Relaxed structures from a DFT study of O at the asymmetric 52.2° grain boundary (3 -4 0)/(2 -11 10) (Σ75) in fcc Rh

They can include metastable forms and reference structures, such as a clean host or a free molecule. Learned potentials proposed many of the starting structures, and made any amorphous part.

A form of the boundary (O8Rh232), relaxed in r2SCAN:
240
Lattice="9.6897 0 -0.0081 2.2361 11.1804 -0.005 9.3541 5.7086 30.6063" pbc="T T T"
Rh 3.539 0.257 0.197
Rh 4.282 3.984 0.173
Rh 5.028 7.722 0.169
Rh 2.42 8.24 0.54
Rh 0.931 0.781 0.596
Rh 1.674 4.505 0.583
Rh 9.498 8.76 0.918
Rh 8.016 1.302 0.962
Rh 8.761 5.026 0.96
Rh 5.405 1.826 1.338
Rh 6.145 5.545 1.31
Rh 6.898 9.289 1.317
Rh 2.791 2.348 1.725
Rh 3.537 6.069 1.666
Rh 4.284 9.813 1.698
Rh 9.873 2.873 2.129
Rh 10.613 6.587 2.072
Rh 11.352 10.318 2.065
Rh 7.265 3.393 2.497
Rh 7.996 7.117 2.467
Rh 8.771 10.846 2.478
Rh 5.398 7.662 2.814
Rh 6.154 11.38 2.847
Rh 4.656 3.889 2.859
Rh 2.043 4.423 3.248
Rh 2.794 8.178 3.184
Rh 1.29 0.726 3.268
Rh 9.127 4.969 3.626
Rh 9.862 8.668 3.554
Rh 8.373 1.251 3.657
Rh 5.769 1.731 4.003
Rh 6.512 5.49 3.971
Rh 7.286 9.211 3.983
Rh 3.913 6.006 4.259
Rh 3.151 2.256 4.414
Rh 4.678 9.773 4.354
Rh 11.031 6.516 4.727
Rh 11.682 10.254 4.698
Rh 10.246 2.797 4.826
Rh 7.597 3.311 5.122
Rh 8.385 7.031 5.094
Rh 9.109 10.76 5.207
Rh 5.842 7.615 5.434
Rh 5.036 3.818 5.494
Rh 6.511 11.266 5.485
Rh 3.258 8.15 5.8
Rh 2.486 4.382 5.905
Rh 13.483 11.78 5.879
Rh 10.255 8.556 6.145
Rh 9.62 5.018 6.318
Rh 10.879 12.359 6.416
O 7.805 4.44 6.715
Rh 4.422 5.973 6.72
Rh 7.671 9.038 6.718
Rh 6.001 1.455 6.784
Rh 5.123 9.81 7.174
Rh 11.95 10.054 7.231
Rh 11.7 6.604 7.415
O 5.498 3.235 7.453
O 2.826 3.255 7.544
Rh 5.509 12.485 7.604
Rh 10.638 2.795 7.917
Rh 6.444 4.916 8.038
Rh 6.033 7.456 8.01
Rh 9.412 10.604 8.031
O 8.738 2.332 8.189
Rh 9.6 7.886 8.455
Rh 10.011 5.279 8.745
Rh 13.366 8.467 8.85
Rh 13.177 11.294 8.887
Rh 4.378 3.222 9.149
Rh 4.079 5.885 9.161
Rh 7.217 11.691 9.233
Rh 7.477 9.117 9.406
Rh 7.819 6.414 9.596
Rh 8.168 3.721 9.705
Rh 10.824 12.262 9.731
Rh 11.199 9.624 9.829
Rh 11.514 6.954 10.059
Rh 11.896 4.292 10.225
Rh 14.568 12.856 10.316
Rh 5.251 10.163 10.381
Rh 5.612 7.526 10.61
Rh 5.957 4.843 10.706
Rh 6.3 2.187 10.782
Rh 8.986 10.733 10.89
Rh 9.33 8.083 11.087
Rh 10.067 2.727 11.311
Rh 9.671 5.384 11.274
Rh 12.683 11.269 11.43
Rh 13.038 8.604 11.52
Rh 13.418 5.943 11.739
Rh 4.101 3.299 11.839
Rh 6.718 11.803 11.915
Rh 7.086 9.158 12.061
Rh 7.449 6.49 12.247
Rh 7.809 3.814 12.324
Rh 10.438 12.358 12.43
Rh 10.823 9.702 12.582
Rh 11.168 7.039 12.715
Rh 11.559 4.375 12.871
Rh 14.178 12.902 12.956
Rh 14.534 10.242 13.056
Rh 5.208 7.587 13.238
Rh 5.591 4.926 13.373
Rh 8.202 13.44 13.464
Rh 8.577 10.789 13.56
Rh 8.948 8.135 13.741
Rh 9.314 5.473 13.887
Rh 9.691 2.811 13.978
Rh 12.308 11.336 14.075
Rh 12.678 8.674 14.206
Rh 13.044 6.021 14.393
Rh 13.42 3.363 14.503
Rh 6.338 11.877 14.59
Rh 6.714 9.225 14.727
Rh 7.084 6.569 14.883
Rh 7.457 3.908 14.992
Rh 10.071 12.425 15.104
Rh 10.442 9.766 15.23
Rh 10.812 7.114 15.378
Rh 11.184 4.455 15.504
Rh 13.797 12.972 15.615
Rh 14.17 10.311 15.724
Rh 14.54 7.655 15.881
Rh 14.917 5.003 16.017
Rh 7.834 13.517 16.104
Rh 8.21 10.86 16.215
Rh 8.577 8.207 16.402
Rh 8.947 5.544 16.532
Rh 11.564 14.07 16.629
Rh 11.94 11.407 16.721
Rh 12.306 8.745 16.867
Rh 12.678 6.092 17.048
Rh 13.053 3.44 17.144
Rh 15.663 11.954 17.234
Rh 16.046 9.294 17.369
Rh 6.72 6.638 17.551
Rh 7.076 3.978 17.651
Rh 9.695 12.505 17.736
Rh 10.086 9.841 17.892
Rh 10.431 7.178 18.026
Rh 10.816 4.522 18.177
Rh 13.445 13.066 18.283
Rh 13.805 10.39 18.361
Rh 14.168 7.722 18.546
Rh 14.536 5.078 18.693
Rh 17.153 13.581 18.769
Rh 7.836 10.937 18.869
Rh 8.217 8.277 19.088
Rh 8.571 5.611 19.177
Rh 11.583 11.496 19.334
Rh 11.187 14.154 19.297
Rh 11.924 8.797 19.52
Rh 12.268 6.147 19.718
Rh 14.954 14.694 19.825
Rh 15.297 12.037 19.902
Rh 15.642 9.354 19.998
Rh 16.003 6.717 20.226
Rh 6.686 4.025 20.292
Rh 9.358 12.588 20.383
Rh 9.741 9.926 20.549
Rh 10.055 7.256 20.778
Rh 10.43 4.618 20.876
Rh 13.087 13.16 20.903
Rh 13.435 10.466 21.012
Rh 13.777 7.764 21.201
Rh 14.037 5.189 21.375
Rh 17.175 10.995 21.446
Rh 16.877 13.658 21.458
Rh 8.077 5.587 21.721
Rh 7.888 8.413 21.758
Rh 11.243 11.601 21.862
Rh 11.654 8.995 22.152
O 12.516 14.548 22.419
Rh 11.842 6.276 22.577
Rh 15.221 9.424 22.597
Rh 14.81 11.964 22.569
Rh 10.616 14.085 22.69
Rh 15.745 4.395 23.004
O 18.428 13.625 23.064
Rh 9.554 10.277 23.193
O 15.756 13.645 23.155
Rh 9.304 6.826 23.376
Rh 16.131 7.07 23.434
Rh 15.253 15.425 23.824
Rh 13.583 7.842 23.889
Rh 16.833 10.907 23.887
O 13.45 12.44 23.892
Rh 10.375 4.521 24.192
Rh 11.634 11.863 24.29
Rh 10.999 8.324 24.463
Rh 7.771 5.1 24.728
Rh 18.768 12.499 24.703
Rh 17.996 8.73 24.808
Rh 14.743 5.614 25.123
Rh 16.218 13.063 25.114
Rh 15.412 9.265 25.174
Rh 12.145 6.121 25.4
Rh 12.869 9.849 25.513
Rh 13.657 13.57 25.485
Rh 11.008 14.083 25.782
Rh 9.572 6.626 25.91
Rh 10.223 10.364 25.881
Rh 18.103 14.625 26.193
Rh 16.576 7.108 26.254
Rh 17.342 10.874 26.349
Rh 13.969 7.669 26.625
Rh 14.742 11.39 26.636
Rh 15.485 15.149 26.605
Rh 12.127 11.912 26.981
Rh 12.881 15.629 26.95
Rh 11.392 8.212 27.054
Rh 19.964 16.155 27.34
Rh 18.46 8.703 27.424
Rh 19.211 12.457 27.36
Rh 16.598 12.991 27.749
Rh 15.1 5.501 27.76
Rh 15.857 9.219 27.794
Rh 12.483 6.034 28.13
Rh 13.258 9.763 28.141
Rh 13.989 13.488 28.11
Rh 9.902 6.563 28.543
Rh 10.641 10.294 28.536
Rh 11.381 14.008 28.479
Rh 16.97 7.067 28.91
Rh 17.717 10.812 28.941
Rh 18.463 14.533 28.883
Rh 14.356 7.591 29.291
Rh 15.109 11.335 29.298
Rh 15.849 15.055 29.27
Rh 12.493 11.854 29.648
Rh 13.239 15.579 29.645
Rh 11.756 8.12 29.689
Rh 19.58 12.375 30.024
Rh 20.323 16.1 30.012
Rh 18.834 8.64 30.067
Rh 16.226 9.159 30.439
Rh 16.972 12.896 30.434
Rh 17.715 16.623 30.411
